Relaxed crystal structures

RbCaCl3 (Pm-3m), relaxed in r2SCAN+rVV10:
{"group": "Pm-3m", "cell": {"a": 5.33}, "sites": [["Rb", "1a", 0, 0, 0], ["Ca", "1b", 0.5, 0.5, 0.5], ["Cl", "3c", 0, 0.5, 0.5]]}

LiCa3SiCl3 (Pm-3m), relaxed in r2SCAN+rVV10:
{"group": "Pm-3m", "cell": {"a": 5.781}, "sites": [["Si", "1a", 0, 0, 0], ["Li", "1b", 0.5, 0.5, 0.5], ["Ca", "3d", 0.5, 0, 0], ["Cl", "3c", 0, 0.5, 0.5]]}

CaCl2 (Pa-3), relaxed in r2SCAN+rVV10:
{"group": "Pa-3", "cell": {"a": 6.733}, "sites": [["Ca", "4a", 0, 0, 0], ["Cl", "8c", 0.3442, 0.3442, 0.3442]]}

CaCl2 (Pca21), relaxed in r2SCAN+rVV10:
{"group": "Pca2_1", "cell": {"a": 6.854, "b": 6.537, "c": 6.621}, "sites": [["Ca", "4a", 0.0442, 0.2742, 0.25], ["Cl", "4a", 0.3819, 0.0847, 0.1282], ["Cl", "4a", 0.2485, 0.558, 0.4863]]}

LiCaCl3 (R3c), relaxed in r2SCAN+rVV10:
{"group": "R3c", "cell": {"a": 6.626, "c": 18.007}, "sites": [["Ca", "6a", 0, 0, 0], ["Li", "6a", 0, 0, 0.3003], ["Cl", "18b", 0.0089, 0.3718, 0.0654]]}
